Relaxed surfaces of BiSb3Te6 (R3m)

Miller indices refer to the conventional cell with roughly a = 4.4 Å, c = 61.7 Å. A slab's termination, or an adsorbate's site, needn't be the most stable one. Unless it was free, the lattice is the bulk crystal's, which may come from another functional.

A (11-20) slab with H added as an adsorbate (4 Bi, 1 H, 12 Sb and 24 Te atoms), relaxed in RPBE with the first 20 atoms held:
41
Lattice="7.3436 0 0 2.4479 19.7894 0 0 0 20.8198" pbc="T T F"
Te 2.602 1.547 5.719
Te 4.786 4.555 5.845
Te 7.453 11.42 5.844
Te 2.342 14.319 5.868
Bi 0.065 0.064 6.052
Sb 7.265 5.977 6.093
Te 2.449 7.986 6.114
Sb 4.975 9.986 6.093
Sb 4.804 15.79 6.113
Te 7.371 17.754 6.067
Bi 3.672 0.043 8.1
Te 6.12 1.845 8.1
Te 1.224 4.332 8.1
Sb 3.672 6.044 8.1
Te 6.12 7.987 8.1
Sb 8.568 9.926 8.1
Te 3.672 11.641 8.1
Te 6.12 14.12 8.1
Sb 8.568 15.826 8.1
Te 3.672 17.769 8.1
Te 2.492 1.822 10.501
Te 7.243 17.905 10.508
Te 4.735 4.358 10.687
Te 2.457 7.993 10.668
Te 7.529 11.631 10.661
Bi 7.3 0.13 10.797
Sb 7.186 5.983 10.805
Sb 5.065 9.985 10.783
Te 2.357 14.217 10.827
Sb 4.813 15.866 11.089
Bi 3.754 0.029 12.51
Sb 3.432 6.022 12.622
Sb 1.451 9.941 12.618
Te 6.122 7.985 12.663
Te 3.642 17.859 12.847
Te 0.998 4.509 12.959
Te 3.928 11.357 13.014
Te 6.293 1.574 13.133
Sb 8.453 15.556 13.056
Te 5.922 14.255 13.2
H 9.11 14.386 14.185

A (11-20) slab with H added as an adsorbate (4 Bi, 1 H, 12 Sb and 24 Te atoms), relaxed in RPBE with the first 20 atoms held:
41
Lattice="7.3436 0 0 2.4479 19.7894 0 0 0 20.8198" pbc="T T F"
Te 2.602 1.547 5.719
Te 4.786 4.555 5.845
Te 7.453 11.42 5.844
Te 2.342 14.319 5.868
Bi 0.065 0.064 6.052
Sb 7.265 5.977 6.093
Te 2.449 7.986 6.114
Sb 4.975 9.986 6.093
Sb 4.804 15.79 6.113
Te 7.371 17.754 6.067
Bi 3.672 0.043 8.1
Te 6.12 1.845 8.1
Te 1.224 4.332 8.1
Sb 3.672 6.044 8.1
Te 6.12 7.987 8.1
Sb 8.568 9.926 8.1
Te 3.672 11.641 8.1
Te 6.12 14.12 8.1
Sb 8.568 15.826 8.1
Te 3.672 17.769 8.1
Te 7.447 17.716 10.519
Te 2.526 1.806 10.611
Te 2.42 14.162 10.595
Te 4.76 4.357 10.653
Te 2.492 7.994 10.669
Te 7.544 11.617 10.681
Sb 7.205 5.999 10.784
Sb 5.08 9.989 10.809
Sb 4.845 15.888 10.827
Bi 7.322 0.151 10.933
Sb 8.448 15.878 12.48
Sb 3.472 6.015 12.608
Sb 1.488 9.944 12.623
Te 6.156 7.993 12.67
Te 3.696 17.835 12.763
Te 5.975 14.38 12.945
Bi 3.676 0.4 12.983
Te 1.012 4.558 12.959
Te 3.936 11.438 12.986
Te 6.316 1.7 13.244
H 2.918 1.609 14.16

A (11-20) slab (4 Bi, 12 Sb and 24 Te atoms), relaxed in RPBE with the first 20 atoms held:
40
Lattice="7.3436 0 0 2.4479 19.7894 0 0 0 20.8198" pbc="T T F"
Te 2.602 1.547 5.719
Te 4.786 4.555 5.845
Te 7.453 11.42 5.844
Te 2.342 14.319 5.868
Bi 0.065 0.064 6.052
Sb 7.265 5.977 6.093
Te 2.449 7.986 6.114
Sb 4.975 9.986 6.093
Sb 4.804 15.79 6.113
Te 7.371 17.754 6.067
Bi 3.672 0.043 8.1
Te 6.12 1.845 8.1
Te 1.224 4.332 8.1
Sb 3.672 6.044 8.1
Te 6.12 7.987 8.1
Sb 8.568 9.926 8.1
Te 3.672 11.641 8.1
Te 6.12 14.12 8.1
Sb 8.568 15.826 8.1
Te 3.672 17.769 8.1
Te 2.587 1.776 10.614
Te 4.748 4.382 10.712
Te 2.452 7.989 10.683
Te 7.494 11.593 10.684
Te 7.322 17.82 10.735
Bi 0.041 0.171 10.812
Sb 7.188 6.01 10.81
Sb 5.04 9.963 10.794
Te 2.288 14.205 10.753
Sb 4.711 15.852 10.88
Sb 3.438 6.035 12.65
Sb 1.442 9.934 12.639
Bi 3.811 0.054 12.701
Te 6.122 7.991 12.68
Sb 8.314 15.857 12.686
Te 3.638 17.839 12.731
Te 1.002 4.553 12.979
Te 3.9 11.39 12.995
Te 5.888 14.38 13.029
Te 6.345 1.541 13.198
